Relaxed point defects in RbHoO2 (R-3m)

Each is one defect in a periodic cell, named by the atoms that it adds and removes. Nearby atoms may have rearranged, and its site needn't be the most stable one. Unless it was free, the lattice is the bulk crystal's, which may come from another functional.

One O vacancy (Ho12O23Rb12, charge +2), loosely relaxed in r2SCAN:
47
Lattice="-6.9098 1.9947 -6.5003 -1.7274 -6.9814 -6.5003 -8.6372 0.9973 6.5003" pbc="T T T"
O -10.298 -4.027 -10.784
Ho -8.627 -2.797 -9.893
O -5.217 -5.011 -8.635
O -10.312 -2 -8.631
O -6.948 -2.008 -8.637
Rb -13.818 -3.975 -6.532
Rb -8.619 -0.996 -6.534
Rb -6.913 1.994 -6.477
Rb -10.391 -3.967 -6.429
Rb -6.881 -3.971 -6.411
O -6.898 -5.981 -4.374
O -12.093 -3.009 -4.384
O -8.63 -2.982 -4.372
O -5.186 -2.994 -4.365
O -10.401 -0.019 -4.427
O -15.609 -3.027 -4.31
O -6.91 0.08 -4.281
Ho -8.822 0.893 -3.388
Ho -5.004 0.909 -3.395
Ho -12.043 -4.991 -3.235
Ho -8.607 -4.97 -3.233
Ho -5.173 -4.998 -3.222
Ho -13.83 -2.001 -3.247
Ho -10.393 -2.033 -3.237
Ho -6.914 -1.978 -3.223
Ho -3.468 -1.998 -3.229
Ho -12.14 0.995 -3.236
O -10.364 -3.987 -2.115
O -6.889 -3.976 -2.109
O -12.112 -1.007 -2.13
O -8.651 -0.956 -2.126
O -1.729 -0.997 -2.138
O -5.163 -0.946 -2.128
O -13.819 1.994 -2.115
O -10.337 1.963 -2.125
Rb -12.111 -2.998 -0.031
Rb -8.625 -2.997 -0.032
Rb -5.174 -2.985 0.003
Rb -13.835 -0.012 -0.028
Rb -10.372 -0.004 -0.018
Rb -3.446 0.017 -0.035
Rb -6.909 -0.032 0.075
O -10.373 -1.967 2.072
O -6.927 -1.986 2.118
O -12.07 0.979 2.069
O -8.616 1.013 2.119
Ho -8.617 -0.95 3.264

One O vacancy (Ho12O23Rb12, charge +1, atomic moments summing to 0.6 μB), loosely relaxed in r2SCAN:
47
Lattice="-6.9098 1.9947 -6.5003 -1.7274 -6.9814 -6.5003 -8.6372 0.9973 6.5003" pbc="T T T"
O -10.328 -4.01 -10.833
Ho -8.633 -2.884 -9.82
O -5.187 -5.001 -8.633
O -10.341 -1.985 -8.632
O -6.926 -1.99 -8.633
Rb -13.82 -3.978 -6.521
Rb -10.387 -3.973 -6.464
Rb -6.888 -3.977 -6.457
Rb -12.08 -0.989 -6.493
Rb -8.626 -1.004 -6.528
Rb -6.913 1.994 -6.489
O -6.903 -5.982 -4.378
O -12.095 -2.996 -4.381
O -8.633 -2.985 -4.378
O -5.185 -2.992 -4.376
O -10.362 0.003 -4.396
O -15.586 -3.013 -4.343
O -6.911 0.044 -4.332
Ho -8.737 0.941 -3.317
Ho -5.087 0.95 -3.32
Ho -12.064 -4.987 -3.244
Ho -8.616 -4.973 -3.249
Ho -5.177 -4.993 -3.236
Ho -13.827 -1.998 -3.248
Ho -10.379 -2.015 -3.244
Ho -6.913 -1.984 -3.236
Ho -3.466 -2 -3.241
Ho -12.117 0.997 -3.242
O -10.363 -3.986 -2.122
O -6.896 -3.98 -2.112
O -12.102 -1.002 -2.122
O -8.651 -0.985 -2.126
O -5.163 -0.979 -2.132
O -1.729 -0.997 -2.134
O -13.817 1.995 -2.122
O -10.361 1.978 -2.126
Rb -12.102 -2.996 -0.023
Rb -8.629 -2.996 -0.02
Rb -13.829 -0.005 -0.023
Rb -10.367 -0.001 -0.006
Rb -6.91 -0.026 0.037
Rb -3.457 0.016 -0.028
O -10.366 -2.003 2.1
O -6.916 -1.992 2.12
O -12.101 1.004 2.099
O -8.625 1.006 2.12
Ho -8.625 -0.971 3.256

One Ho vacancy (Ho11O24Rb12, charge -3), loosely relaxed in r2SCAN:
47
Lattice="-6.9098 1.9947 -6.5003 -1.7274 -6.9814 -6.5003 -8.6372 0.9973 6.5003" pbc="T T T"
O -10.328 -4.012 -10.867
Ho -8.641 -2.987 -9.754
O -8.632 -4.991 -8.593
O -5.219 -4.969 -8.637
O -10.315 -1.985 -8.606
O -6.908 -2.04 -8.64
Rb -13.859 -3.973 -6.59
Rb -3.552 -3.998 -6.485
Rb -5.232 -1.088 -6.481
Rb -11.978 -0.935 -6.462
Rb -8.584 -0.915 -6.528
Rb -10.322 -4.015 -6.416
Rb -6.993 -4.041 -6.37
O -6.638 -6.127 -4.512
O -12.089 -3.001 -4.452
O -8.619 -2.686 -4.511
O -15.548 -2.998 -4.414
O -5.189 -3.003 -4.376
O -6.909 0.036 -4.366
O -10.336 0.009 -4.341
Ho -12.01 -4.984 -3.284
Ho -10.332 -2.061 -3.25
Ho -13.808 -1.996 -3.27
Ho -3.454 -2 -3.252
Ho -5.174 0.984 -3.255
Ho -12.126 1.053 -3.255
Ho -5.263 -4.995 -3.223
Ho -6.948 -2.071 -3.218
Ho -8.646 0.99 -3.238
O -12.118 -1.016 -2.165
O -8.628 -1.006 -2.061
O -5.143 -0.965 -2.104
O -1.715 -0.995 -2.134
O -10.366 1.997 -2.058
O -10.633 -3.857 -1.993
O -13.835 1.682 -1.993
O -6.64 -3.841 -1.949
Rb -10.279 -5.941 -0.133
Rb -8.637 -3.042 -0.094
Rb -10.474 -0.072 -0.049
Rb -3.352 -0.002 -0.022
Rb -6.908 0.04 0.089
O -8.907 0.839 1.945
O -10.402 -2.034 2.099
O -6.914 -1.996 2.051
O -12.136 0.978 2.099
Ho -8.59 -0.937 3.212

One Ho vacancy (Ho11O24Rb12, charge -2, atomic moments summing to 0.8 μB), loosely relaxed in r2SCAN:
47
Lattice="-6.9098 1.9947 -6.5003 -1.7274 -6.9814 -6.5003 -8.6372 0.9973 6.5003" pbc="T T T"
Ho -8.636 -2.996 -9.754
O -8.637 -4.992 -8.596
O -5.207 -4.978 -8.637
O -10.317 -1.989 -8.61
O -6.912 -2.03 -8.637
Rb -13.852 -3.977 -6.584
Rb -3.545 -3.994 -6.47
Rb -5.228 -1.082 -6.473
Rb -11.985 -0.941 -6.459
Rb -8.589 -0.921 -6.537
Rb -10.33 -4.014 -6.423
Rb -6.982 -4.038 -6.397
O -6.642 -6.127 -4.505
O -8.62 -2.693 -4.504
O -3.426 -6.001 -4.371
O -15.544 -2.997 -4.411
O -12.09 -2.999 -4.435
O -5.191 -3.003 -4.374
O -10.341 0.013 -4.35
O -6.905 0.026 -4.37
Ho -12.045 -4.996 -3.301
Ho -13.819 -2 -3.267
Ho -10.344 -2.029 -3.257
Ho -3.454 -2 -3.253
Ho -12.113 1.027 -3.251
Ho -5.18 0.992 -3.253
Ho -5.228 -4.99 -3.211
Ho -6.928 -2.04 -3.207
Ho -8.636 0.993 -3.241
O -12.114 -1.016 -2.158
O -8.634 -1.003 -2.072
O -5.146 -0.966 -2.108
O -1.717 -0.995 -2.133
O -10.365 1.992 -2.072
O -10.63 -3.855 -2.005
O -6.642 -3.842 -1.961
O -13.832 1.686 -2
Rb -10.287 -5.948 -0.11
Rb -8.632 -3.035 -0.083
Rb -10.469 -0.066 -0.046
Rb -3.361 -0.002 -0.034
Rb -6.908 0.034 0.079
O -8.901 0.839 1.954
O -10.396 -2.034 2.104
O -6.91 -1.996 2.067
O -12.139 0.981 2.102
Ho -8.613 -0.959 3.205

One interstitial O atom (Ho12O25Rb12, charge -1, atomic moments summing to 0.9 μB), loosely relaxed in r2SCAN:
49
Lattice="-6.9098 1.9947 -6.5003 -1.7274 -6.9814 -6.5003 -8.6372 0.9973 6.5003" pbc="T T T"
O -10.415 -4.043 -10.828
Ho -8.655 -3.008 -9.725
O -5.222 -5.169 -8.668
O -7.086 -1.937 -8.668
O -8.66 -5 -8.588
O -10.391 -2.006 -8.582
Rb -10.355 -4.01 -6.488
Rb -6.85 -3.955 -6.478
Rb -13.797 -3.949 -6.46
Rb -8.642 -1.017 -6.505
Rb -3.207 -4.221 -6.365
Rb -12.098 -1.001 -6.45
Rb -5.261 -0.673 -6.369
O -6.909 -5.971 -4.389
O -15.596 -3.02 -4.359
O -8.627 -2.998 -4.388
O -10.354 0.007 -4.413
O -12.1 -2.997 -4.345
O -5.196 -3 -4.292
O -6.982 -0.018 -4.329
Ho -12.119 -5.003 -3.252
Ho -8.652 -4.996 -3.257
Ho -10.347 -2.014 -3.269
Ho -12.101 1.023 -3.269
Ho -5.195 -4.986 -3.221
Ho -6.916 -2.007 -3.221
Ho -3.474 -2.005 -3.238
Ho -8.673 0.977 -3.213
Ho -5.205 0.99 -3.226
Ho -13.825 -1.998 -3.082
O -11.906 -0.889 -2.205
O -10.342 -4.008 -2.134
O -6.938 -4.006 -2.082
O -8.644 -1.026 -2.077
O -5.206 -1.015 -2.082
O -1.728 -0.998 -2.093
O -10.393 2.003 -2.076
O -13.44 -1.78 -1.016
Rb -8.589 -2.992 0.041
Rb -10.464 -0.057 -0.007
Rb -6.924 0.019 0.012
Rb -3.474 0.007 -0.005
Rb -0.024 -0.015 -0.004
O -10.394 -1.983 2.125
O -12.098 0.968 2.124
O -8.649 0.991 2.093
O -6.918 -1.998 2.155
Ho -8.664 -1.012 3.247
O -6.915 0.028 4.366

One interstitial Ho atom (Ho13O24Rb12, charge +3), loosely relaxed in r2SCAN:
49
Lattice="-6.9098 1.9947 -6.5003 -1.7274 -6.9814 -6.5003 -8.6372 0.9973 6.5003" pbc="T T T"
Ho -8.669 -3.032 -9.777
O -5.227 -5.085 -8.729
O -8.634 -4.986 -8.666
O -7.016 -1.986 -8.729
O -10.357 -2.011 -8.589
Rb -3.555 -4.588 -6.774
Rb -5.749 -0.785 -6.774
Rb -13.809 -4.008 -6.531
Rb -6.909 -3.989 -6.531
Rb -17.196 -3.944 -6.488
Rb -10.293 -3.844 -6.481
Rb -12.211 -1.068 -6.381
Rb -8.792 -0.997 -6.365
O -4.977 -2.875 -4.539
O -6.878 -6.02 -4.355
O -3.464 -6.011 -4.406
O -15.535 -2.986 -4.389
O -8.651 -2.948 -4.355
O -6.937 0.004 -4.405
O -12.096 -2.945 -4.28
O -13.779 -0.027 -4.28
O -10.444 -0.046 -4.256
Ho -12.042 -4.992 -3.325
Ho -8.607 -4.971 -3.271
Ho -5.167 -5.004 -3.259
Ho -6.915 -1.975 -3.258
Ho -8.628 1.002 -3.308
Ho -5.232 0.988 -3.276
Ho -13.911 -2.048 -3.249
Ho -10.319 -2.023 -3.181
Ho -12.093 1.051 -3.178
Ho -3.429 -1.981 -2.79
O -10.355 -4.037 -2.164
O -6.856 -3.96 -2.191
O -8.554 -1.019 -2.154
O -10.339 2.075 -2.152
O -5.191 -0.984 -2.088
O -1.67 -0.965 -2.062
O -12.064 -0.983 -1.451
Rb -9.793 0.327 -0.26
Rb -8.646 -2.976 -0.03
Rb -6.748 -0.013 0.019
Rb -3.532 -0.136 0.136
Ho -12.062 -0.98 0.838
O -10.519 -1.877 1.976
O -12.066 0.804 1.975
O -8.607 1.015 2.087
Ho -8.615 -0.952 3.174
O -6.947 0.031 4.337

One interstitial Ho atom (Ho13O24Rb12, charge +2, atomic moments summing to 0.8 μB), loosely relaxed in r2SCAN:
49
Lattice="-6.9098 1.9947 -6.5003 -1.7274 -6.9814 -6.5003 -8.6372 0.9973 6.5003" pbc="T T T"
Ho -8.654 -3.025 -9.788
O -5.221 -5.083 -8.688
O -7.017 -1.978 -8.727
O -8.635 -4.979 -8.649
O -10.358 -2.025 -8.603
Rb -5.741 -0.784 -6.77
Rb -3.535 -4.564 -6.727
Rb -13.802 -4.019 -6.501
Rb -6.907 -3.979 -6.524
Rb -17.183 -3.945 -6.493
Rb -10.291 -3.834 -6.484
Rb -12.203 -1.071 -6.388
Rb -8.791 -0.989 -6.385
O -4.983 -2.842 -4.581
O -3.449 -6.012 -4.418
O -15.539 -2.996 -4.367
O -8.656 -2.957 -4.365
O -6.93 0.021 -4.406
O -6.883 -6.032 -4.336
O -12.091 -2.981 -4.3
O -13.779 -0.017 -4.273
O -10.444 -0.039 -4.234
Ho -12.052 -4.996 -3.301
Ho -8.611 -4.974 -3.276
Ho -5.169 -5 -3.28
Ho -6.921 -1.972 -3.278
Ho -8.622 1.008 -3.309
Ho -5.219 0.994 -3.259
Ho -13.853 -2.029 -3.219
Ho -10.352 -2.024 -3.167
Ho -12.097 1.019 -3.078
Ho -3.441 -1.987 -2.816
O -6.854 -3.954 -2.205
O -8.561 -1.017 -2.158
O -10.302 2.094 -2.163
O -10.348 -4.041 -2.146
O -5.211 -0.993 -2.077
O -1.671 -0.979 -2.048
O -12.123 -1.166 -1.678
Rb -9.804 0.335 -0.267
Rb -8.632 -2.98 -0.017
Rb -6.737 -0.018 0.04
Rb -3.533 -0.137 0.135
Ho -12.06 -0.875 0.767
O -10.522 -1.849 1.956
O -12.066 0.804 2.094
O -8.621 1.022 2.082
Ho -8.625 -0.957 3.161
O -6.985 0.043 4.327

O in place of one Rb atom (Ho12O25Rb11, charge -3), loosely relaxed in r2SCAN:
48
Lattice="-6.9098 1.9947 -6.5003 -1.7274 -6.9814 -6.5003 -8.6372 0.9973 6.5003" pbc="T T T"
O -10.409 -3.96 -10.649
Ho -8.624 -3.022 -9.719
O -5.175 -4.989 -8.602
O -10.361 -1.993 -8.56
O -6.872 -1.993 -8.61
O -8.617 -5.015 -8.541
O -2.782 -6.383 -7.107
Rb -6.916 -3.942 -6.514
Rb -8.459 -0.497 -6.54
Rb -13.89 -4.047 -6.404
Rb -10.387 -3.979 -6.403
Rb -3.508 -3.997 -6.427
O -8.549 -2.928 -4.493
O -12.082 -2.836 -4.455
O -6.865 -5.976 -4.373
O -5.264 -3.073 -4.365
O -10.319 0.096 -4.404
O -15.503 -3.025 -4.271
O -6.901 -0.034 -4.258
Ho -10.336 -1.943 -3.371
Ho -8.607 -5.013 -3.281
Ho -13.761 -2.044 -3.263
Ho -3.491 -2.043 -3.342
Ho -5.134 0.962 -3.259
Ho -5.185 -5 -3.154
Ho -6.933 -2.008 -3.217
Ho -12.075 0.99 -3.243
Ho -8.597 1.023 -3.23
Ho -11.883 -5.114 -2.588
O -10.151 -3.795 -2.375
O -1.766 -1.286 -2.391
O -13.772 1.963 -2.196
O -12.054 -0.978 -2.118
O -8.639 -0.991 -2.09
O -5.149 -1.041 -2.105
O -6.923 -4.004 -2.048
O -10.398 1.959 -2.026
Rb -8.955 -3.469 -0.031
Rb -5.162 -2.96 -0.015
Rb -6.916 -0.078 -0.011
Rb -13.913 0.117 -0.033
Rb -10.351 -0.039 0.051
Rb -3.476 0.064 0.08
O -10.343 -2.128 2.037
O -12.245 0.883 2.046
O -6.86 -2.035 2.07
O -8.553 0.952 2.136
Ho -8.608 -1.062 3.164

O in place of one Rb atom (Ho12O25Rb11, charge -2, atomic moments summing to 0.9 μB), loosely relaxed in r2SCAN:
48
Lattice="-6.9098 1.9947 -6.5003 -1.7274 -6.9814 -6.5003 -8.6372 0.9973 6.5003" pbc="T T T"
O -10.397 -3.965 -10.749
Ho -8.634 -3.011 -9.733
O -8.635 -4.999 -8.568
O -5.195 -4.987 -8.578
O -10.381 -2.01 -8.579
O -6.897 -1.992 -8.576
Rb -3.391 -4.104 -6.488
Rb -6.898 -3.991 -6.472
Rb -12.08 -0.995 -6.499
Rb -5.248 -0.883 -6.495
Rb -8.535 -0.822 -6.504
Rb -13.962 -4.022 -6.437
Rb -10.391 -3.994 -6.436
O -6.908 -5.97 -4.372
O -12.101 -2.978 -4.361
O -8.598 -2.974 -4.426
O -5.242 -3.038 -4.386
O -10.334 0.054 -4.416
O -15.518 -2.998 -4.281
O -6.9 -0.037 -4.293
Ho -10.353 -1.952 -3.313
Ho -3.491 -2.034 -3.305
Ho -12.088 1 -3.26
Ho -8.604 1.016 -3.251
Ho -8.651 -4.997 -3.18
Ho -5.192 -5.004 -3.202
Ho -13.799 -2.019 -3.217
Ho -6.932 -2.002 -3.219
Ho -5.165 0.983 -3.236
Ho -11.999 -5.052 -2.985
O -10.229 -3.766 -2.219
O -1.842 -1.231 -2.229
O -13.755 1.947 -2.182
O -6.918 -4.003 -2.059
O -12.07 -0.973 -2.114
O -8.637 -0.975 -2.094
O -5.181 -1.031 -2.092
O -10.384 1.973 -2.073
O -11.134 -5.502 -1.015
Rb -8.747 -3.191 0.026
Rb -10.369 -0.023 0.025
Rb -6.896 -0.033 0.025
Rb -3.285 0.006 0.014
O -10.356 -2.062 2.087
O -6.915 -2.026 2.106
O -12.118 0.979 2.142
O -8.632 0.99 2.185
Ho -8.642 -1.017 3.288

O in place of one Ho atom (Ho11O25Rb12, charge +1, atomic moments summing to 1.7 μB), loosely relaxed in r2SCAN:
48
Lattice="-6.9098 1.9947 -6.5003 -1.7274 -6.9814 -6.5003 -8.6372 0.9973 6.5003" pbc="T T T"
O -10.338 -4.012 -10.87
Ho -8.672 -3.064 -9.747
O -8.645 -5.003 -8.604
O -5.178 -4.992 -8.619
O -10.335 -1.999 -8.629
O -6.902 -1.998 -8.6
Rb -13.827 -3.955 -6.523
Rb -10.337 -3.987 -6.464
Rb -12.012 -0.967 -6.471
Rb -5.205 -0.972 -6.458
Rb -8.626 -0.926 -6.526
Rb -6.971 -4.015 -6.425
Rb -3.56 -3.931 -6.428
O -6.629 -6.118 -4.561
O -8.64 -2.709 -4.481
O -15.536 -2.988 -4.37
O -12.087 -3.025 -4.377
O -5.205 -2.961 -4.384
O -10.365 0.002 -4.368
O -6.899 0.028 -4.38
Ho -12.012 0.984 -3.356
O -9 -5.681 -3.281
Ho -3.49 -1.991 -3.252
Ho -5.187 0.997 -3.255
Ho -5.193 -4.985 -3.243
Ho -12.144 -4.931 -3.16
Ho -13.807 -1.998 -3.25
Ho -10.358 -2.02 -3.212
Ho -6.915 -1.994 -3.219
Ho -8.622 0.982 -3.239
O -1.676 -1.017 -2.19
O -8.641 -0.995 -2.082
O -5.144 -0.966 -2.118
O -12.118 -0.921 -2.121
O -10.404 1.987 -2.11
O -6.66 -3.849 -1.99
O -10.65 -3.826 -1.939
Rb -8.628 -3.056 -0.088
Rb -10.365 -0.011 -0.051
Rb -3.336 -0.009 -0.063
Rb -10.339 -5.917 -0.019
Rb -6.855 -0.014 -0.001
O -10.38 -2.023 2.082
O -6.934 -1.988 2.133
O -12.064 1.008 2.106
O -8.357 0.982 2.313
Ho -8.755 -1.209 3.21
O -7.052 0.216 4.154

O in place of one Ho atom (Ho11O25Rb12, charge -1), loosely relaxed in r2SCAN:
48
Lattice="-6.9098 1.9947 -6.5003 -1.7274 -6.9814 -6.5003 -8.6372 0.9973 6.5003" pbc="T T T"
O -10.305 -4.026 -10.861
Ho -8.68 -3.071 -9.734
O -8.65 -5.008 -8.577
O -5.208 -4.985 -8.614
O -10.314 -1.999 -8.618
O -6.904 -2.015 -8.595
Rb -13.847 -3.945 -6.563
Rb -11.992 -0.964 -6.485
Rb -5.228 -0.966 -6.473
Rb -8.622 -0.926 -6.492
Rb -10.33 -3.996 -6.416
Rb -6.999 -4.035 -6.358
Rb -3.594 -3.938 -6.434
O -6.523 -6.133 -4.581
O -8.664 -2.695 -4.487
O -15.541 -2.996 -4.377
O -12.104 -3.035 -4.398
O -5.212 -2.954 -4.394
O -10.368 0.008 -4.351
O -6.906 0.044 -4.378
Ho -12.04 1.038 -3.391
Ho -5.253 -4.985 -3.223
Ho -10.331 -2.063 -3.232
Ho -6.972 -2.081 -3.223
Ho -13.801 -1.999 -3.246
Ho -3.506 -1.998 -3.246
Ho -8.637 0.971 -3.245
Ho -5.194 0.982 -3.25
Ho -12.101 -4.921 -3.126
O -1.706 -1.039 -2.182
O -8.647 -0.993 -2.054
O -5.142 -0.961 -2.111
O -12.153 -0.904 -2.127
O -10.413 1.979 -2.077
O -6.643 -3.851 -1.972
O -10.694 -3.816 -1.933
Rb -8.638 -3.079 -0.13
Rb -10.392 -0.026 -0.055
Rb -3.307 -0.019 -0.052
Rb -10.343 -5.905 -0.031
Rb -6.847 -0.013 0.03
O -10.403 -2.043 2.075
O -6.952 -2.013 2.096
O -12.086 0.996 2.098
O -8.553 0.896 2.234
O -7.198 0.964 2.948
Ho -8.759 -1.205 3.2
O -7.117 0.121 4.208

O in place of one Ho atom (Ho11O25Rb12, charge -3), loosely relaxed in r2SCAN:
48
Lattice="-6.9098 1.9947 -6.5003 -1.7274 -6.9814 -6.5003 -8.6372 0.9973 6.5003" pbc="T T T"
O -10.295 -4.005 -10.846
Ho -8.618 -2.983 -9.736
O -8.607 -4.981 -8.562
O -5.164 -4.972 -8.635
O -10.282 -1.98 -8.571
O -6.877 -2.007 -8.634
Rb -13.819 -3.988 -6.556
Rb -8.564 -0.889 -6.507
Rb -10.291 -4.006 -6.4
Rb -3.59 -4.016 -6.428
Rb -5.261 -1.12 -6.426
Rb -11.957 -0.933 -6.445
Rb -6.987 -4.048 -6.323
O -6.569 -6.116 -4.503
O -8.569 -2.647 -4.501
O -15.522 -2.991 -4.395
O -12.056 -3.015 -4.437
O -5.171 -2.997 -4.327
O -10.304 0.023 -4.334
O -6.878 0.048 -4.346
Ho -13.788 -1.99 -3.257
Ho -5.233 -4.989 -3.183
Ho -11.986 -4.947 -3.24
Ho -10.297 -2.054 -3.249
Ho -6.924 -2.054 -3.178
Ho -3.418 -1.984 -3.241
Ho -8.614 0.999 -3.226
Ho -5.157 0.99 -3.234
Ho -12.097 1.068 -3.248
O -12.106 -1.018 -2.215
O -5.115 -0.952 -2.068
O -1.67 -0.977 -2.145
O -8.615 -0.989 -2.036
O -10.334 1.992 -2.036
O -10.658 -3.768 -1.912
O -6.622 -3.838 -1.922
O -13.766 1.607 -1.912
Rb -10.621 -0.161 -0.171
Rb -10.222 -5.914 -0.143
Rb -8.622 -3.014 -0.059
Rb -3.313 -0.009 -0.005
Rb -6.879 0.052 0.096
O -9.153 0.69 1.629
O -10.395 -2.047 2.123
O -6.9 -1.97 2.063
O -12.141 0.98 2.124
O -8.159 1.258 2.595
Ho -8.538 -0.947 3.26

O in place of one Ho atom (Ho11O25Rb12, charge -5), loosely relaxed in r2SCAN:
48
Lattice="-6.9098 1.9947 -6.5003 -1.7274 -6.9814 -6.5003 -8.6372 0.9973 6.5003" pbc="T T T"
O -10.166 -3.965 -10.828
Ho -8.562 -2.917 -9.701
O -5.283 -4.986 -8.564
O -8.67 -4.978 -8.543
O -6.887 -2.089 -8.521
O -10.208 -1.866 -8.544
Rb -8.514 -0.902 -6.558
Rb -13.818 -3.964 -6.51
Rb -5.267 -1.174 -6.452
Rb -3.629 -4.053 -6.401
Rb -11.953 -0.962 -6.396
Rb -10.255 -4.096 -6.26
Rb -7.082 -4.207 -6.166
O -6.068 -5.975 -4.525
O -8.624 -2.623 -4.484
O -15.552 -2.986 -4.384
O -12.098 -2.951 -4.414
O -5.158 -2.929 -4.299
O -10.376 0.078 -4.344
O -6.951 0.061 -4.334
Ho -12.23 1.345 -3.361
Ho -3.375 -1.902 -3.265
Ho -8.694 1.081 -3.255
Ho -12.123 -4.886 -3.232
Ho -10.384 -1.978 -3.224
Ho -6.954 -2.029 -3.209
Ho -13.835 -1.907 -3.197
Ho -5.227 1.037 -3.228
Ho -5.105 -4.878 -3.067
O -12.137 -1.015 -2.147
O -8.688 -0.974 -2.073
O -5.127 -0.938 -2.088
O -1.68 -0.906 -2.112
O -10.665 -3.803 -1.964
O -10.309 2.105 -1.976
O -6.65 -3.774 -1.903
O -13.812 1.646 -1.76
Rb -6.954 -0.133 -0.184
Rb -10.263 -5.924 -0.099
Rb -8.69 -3.048 -0.053
Rb -10.618 -0.06 -0.148
Rb -3.309 -0.077 -0.07
O -9.379 0.957 1.84
O -6.972 -2.177 2.006
O -10.403 -2.004 2.08
O -12.272 1.03 2.114
O -6.841 0.466 2.22
Ho -8.422 -0.63 3.058

O in place of one Ho atom (Ho11O25Rb12, charge -2, atomic moments summing to 0.8 μB), loosely relaxed in r2SCAN:
48
Lattice="-6.9098 1.9947 -6.5003 -1.7274 -6.9814 -6.5003 -8.6372 0.9973 6.5003" pbc="T T T"
O -10.307 -4.003 -10.852
Ho -8.622 -2.995 -9.743
O -8.611 -4.984 -8.573
O -5.162 -4.979 -8.635
O -10.287 -1.984 -8.582
O -6.881 -2.003 -8.635
Rb -13.821 -3.978 -6.557
Rb -8.569 -0.897 -6.512
Rb -10.308 -3.987 -6.436
Rb -3.576 -4.004 -6.41
Rb -5.246 -1.112 -6.406
Rb -11.967 -0.938 -6.45
Rb -6.987 -4.045 -6.34
O -6.599 -6.124 -4.502
O -8.592 -2.67 -4.501
O -15.525 -2.992 -4.392
O -12.061 -3.012 -4.425
O -6.883 0.039 -4.351
O -5.169 -2.997 -4.33
O -10.317 0.016 -4.335
O -9.817 -5.684 -3.904
Ho -13.795 -1.994 -3.264
Ho -10.305 -2.034 -3.257
Ho -12.085 1.048 -3.259
Ho -5.221 -4.982 -3.174
Ho -12.041 -4.931 -3.227
Ho -6.913 -2.049 -3.176
Ho -3.422 -1.988 -3.234
Ho -8.615 0.998 -3.229
Ho -5.166 0.992 -3.243
O -12.108 -1.02 -2.185
O -1.658 -0.97 -2.152
O -5.122 -0.955 -2.081
O -8.619 -0.994 -2.049
O -10.342 1.989 -2.049
O -10.669 -3.775 -1.912
O -6.628 -3.839 -1.936
O -13.778 1.603 -1.912
Rb -10.58 -0.135 -0.155
Rb -10.236 -5.92 -0.126
Rb -8.62 -3.019 -0.058
Rb -3.322 -0.008 -0.013
Rb -6.872 0.029 0.064
O -9.087 0.724 1.692
O -10.374 -2.03 2.13
O -6.9 -1.98 2.073
O -12.116 0.989 2.131
Ho -8.556 -1.005 3.269

O in place of one Ho atom (Ho11O25Rb12, charge -4, atomic moments summing to 0.9 μB), loosely relaxed in r2SCAN:
48
Lattice="-6.9098 1.9947 -6.5003 -1.7274 -6.9814 -6.5003 -8.6372 0.9973 6.5003" pbc="T T T"
O -10.258 -3.966 -10.834
Ho -8.59 -2.935 -9.709
O -8.654 -4.977 -8.563
O -5.246 -4.966 -8.593
O -6.9 -2.057 -8.57
O -10.264 -1.915 -8.56
Rb -8.535 -0.899 -6.55
Rb -13.84 -3.958 -6.534
Rb -3.597 -4.012 -6.427
Rb -5.272 -1.171 -6.436
Rb -11.945 -0.947 -6.407
Rb -10.264 -4.078 -6.289
Rb -7.065 -4.15 -6.22
O -6.293 -6.07 -4.529
O -8.623 -2.612 -4.492
O -15.552 -2.972 -4.392
O -12.101 -2.964 -4.422
O -5.172 -2.968 -4.312
O -10.371 0.066 -4.329
O -6.928 0.064 -4.338
Ho -3.396 -1.935 -3.255
Ho -12.219 1.233 -3.296
Ho -12.091 -4.908 -3.244
Ho -10.365 -1.99 -3.235
Ho -6.958 -2.035 -3.211
Ho -13.83 -1.921 -3.212
Ho -5.203 1.029 -3.235
Ho -8.687 1.054 -3.245
Ho -5.16 -4.919 -3.115
O -12.132 -0.98 -2.166
O -8.67 -0.975 -2.062
O -5.119 -0.936 -2.095
O -1.678 -0.94 -2.121
O -10.668 -3.807 -1.968
O -10.358 2.057 -2.008
O -6.631 -3.786 -1.909
O -13.837 1.614 -1.794
Rb -10.266 -5.922 -0.094
Rb -8.668 -3.031 -0.063
Rb -10.585 -0.054 -0.102
Rb -6.919 -0.107 -0.122
Rb -3.295 -0.033 -0.05
O -9.199 0.892 1.878
O -6.939 -2.059 2.058
O -10.387 -2.006 2.102
O -12.208 1.017 2.115
O -6.828 0.794 2.283
Ho -8.474 -0.718 3.145

Rb in place of one O atom (Ho12O23Rb13, charge +3), loosely relaxed in r2SCAN:
48
Lattice="-6.9098 1.9947 -6.5003 -1.7274 -6.9814 -6.5003 -8.6372 0.9973 6.5003" pbc="T T T"
O -10.278 -4.036 -10.802
Ho -8.616 -2.682 -10.077
O -10.245 -2.043 -8.666
O -5.295 -5.056 -8.646
O -7.028 -2.057 -8.647
Rb -8.672 -5.002 -8.283
Rb -13.821 -3.971 -6.556
Rb -8.63 -1.045 -6.569
Rb -6.928 1.984 -6.488
Rb -10.565 -3.867 -6.189
Rb -6.725 -3.883 -6.187
O -10.542 -0.101 -4.491
O -6.895 -5.99 -4.333
O -15.621 -3.034 -4.338
O -12.141 -3.012 -4.292
O -8.635 -2.975 -4.333
O -5.146 -2.969 -4.3
O -13.862 -0.03 -4.293
O -6.908 0.099 -4.302
Ho -8.933 0.827 -3.6
Ho -4.905 0.862 -3.575
Ho -12.027 -5.004 -3.185
Ho -8.588 -4.958 -3.196
Ho -5.139 -5.008 -3.194
Ho -13.864 -2.02 -3.207
Ho -10.422 -2.039 -3.188
Ho -3.447 -1.989 -3.224
Ho -6.907 -1.946 -3.192
Ho -12.16 0.971 -3.187
O -8.643 -0.878 -2.175
O -5.165 -0.869 -2.164
O -10.264 1.932 -2.174
O -10.361 -3.984 -2.078
O -6.866 -3.964 -2.093
O -12.128 -1.018 -2.085
O -1.73 -0.998 -2.093
O -13.813 1.996 -2.078
Rb -8.623 -3.001 -0.056
Rb -10.313 0.03 -0.052
Rb -3.492 0.031 -0.069
Rb -12.106 -2.989 -0.04
Rb -5.195 -2.999 -0.024
Rb -13.824 -0.013 -0.041
Rb -6.904 -0.231 0.31
O -10.351 -1.835 2.009
O -11.949 0.931 2.01
O -8.592 1.025 2.17
Ho -8.62 -0.931 3.314
